Relaxed crystal structures

AlSnF5 (Immm), relaxed in r2SCAN:
{"group": "Immm", "cell": {"a": 3.73, "b": 6.815, "c": 8.168}, "sites": [["Al", "2a", 0, 0, 0], ["Sn", "2c", 0.5, 0.5, 0], ["F", "2b", 0, 0.5, 0.5], ["F", "4g", 0, 0.2676, 0], ["F", "4i", 0, 0, 0.2168]]}

TlAlF4 (I4/mcm), relaxed in r2SCAN:
{"group": "I4/mcm", "cell": {"a": 5.094, "c": 12.705}, "sites": [["Tl", "4b", 0, 0.5, 0.25], ["Al", "4c", 0, 0, 0], ["F", "8f", 0, 0, 0.1394], ["F", "8h", 0.2053, 0.7053, 0]]}

Lu3Al2F15 (P2/c), relaxed in r2SCAN:
{"group": "P2/c", "cell": {"a": 10.65, "b": 7.646, "c": 7.829, "beta": 89.58}, "sites": [["Lu", "2a", 0, 0, 0], ["Lu", "4g", 0.3254, 0.2589, 0.0005], ["Al", "4g", 0.3161, 0.7569, 1], ["F", "2e", 0, 0.9066, 0.25], ["F", "4g", 0.1358, 0.1936, 0.0557], ["F", "4g", 0.156, 0.8233, 0.9594], ["F", "4g", 0.3607, 0.9838, 0.0005], ["F", "4g", 0.2756, 0.5285, -0.0005], ["F", "4g", 0.5211, 0.3032, 0.961], ["F", "4g", 0.3481, 0.2572, 0.2721], ["F", "4g", 0.2904, 0.2364, 0.7304]]}

Lu3Al2F15 (R-3c), relaxed in r2SCAN:
{"group": "R-3c", "cell": {"a": 5.403, "c": 69.94}, "sites": [["Lu", "6b", 0, 0, 0], ["Lu", "12c", 0, 0, 0.3978], ["Al", "12c", 0, 0, 0.301], ["F", "36f", 0.3638, 0.2589, 0.0174], ["F", "36f", 0.9686, 0.4044, 0.0471], ["F", "18e", 0.3913, 0, 0.25]]}

Lu3Al2F15 (P-1), relaxed in r2SCAN:
{"group": "P-1", "cell": {"a": 9.427, "b": 9.799, "c": 7.736, "alpha": 63.72, "beta": 64.77, "gamma": 77.98}, "sites": [["Lu", "1a", 0, 0, 0], ["Lu", "1b", 0, 0, 0.5], ["Lu", "2i", 0.4101, 0.2089, 0.6897], ["Lu", "2i", 0.7917, 0.4095, 0.9008], ["Al", "2i", 0.4026, 0.1934, 0.2043], ["Al", "2i", 0.8063, 0.4009, 0.3986], ["F", "2i", 0.1785, 0.1558, 0.7702], ["F", "2i", 0.8553, 0.1825, 0.0594], ["F", "2i", 0.0913, 0.9745, 0.2169], ["F", "2i", 0.5653, 0.3212, 0.0133], ["F", "2i", 0.2337, 0.0748, 0.3968], ["F", "2i", 0.2796, 0.359, 0.2179], ["F", "2i", 0.5252, 0.0281, 0.1907], ["F", "2i", 0.4556, 0.1863, 0.4072], ["F", "2i", 0.3576, 0.2068, 0.9905], ["F", "2i", 0.9703, 0.5244, 0.2248], ["F", "2i", 0.6435, 0.2756, 0.5755], ["F", "2i", 0.6739, 0.5611, 0.4254], ["F", "2i", 0.9308, 0.2365, 0.374], ["F", "2i", 0.8462, 0.3803, 0.6193], ["F", "2i", 0.7596, 0.4288, 0.1806]]}

LuAlF6 (P42/n), relaxed in r2SCAN:
{"group": "P4_2/n", "origin": 2, "cell": {"a": 7.741, "c": 7.744}, "sites": [["Al", "4c", 0, 0, 0], ["Lu", "4d", 0, 0, 0.5], ["F", "8g", 0.2286, 0.0308, 0.0352], ["F", "8g", 0.965, 0.2286, 0.0275], ["F", "8g", 0.9689, 0.9679, 0.2286]]}

LuAlF6 (P21/m), relaxed in r2SCAN:
{"group": "P2_1/m", "cell": {"a": 7.457, "b": 3.649, "c": 6.574, "beta": 101.64}, "sites": [["Lu", "2e", 0.1818, 0.25, 0.1862], ["Al", "2e", 0.2814, 0.75, 0.6979], ["F", "2e", -0.002, 0.25, 0.8832], ["F", "2e", 0.2868, 0.25, 0.6888], ["F", "2e", 0.2857, 0.75, 0.978], ["F", "2e", 0.0388, 0.75, 0.6447], ["F", "2e", 0.524, 0.75, 0.7417], ["F", "2e", 0.268, 0.75, 0.4115]]}
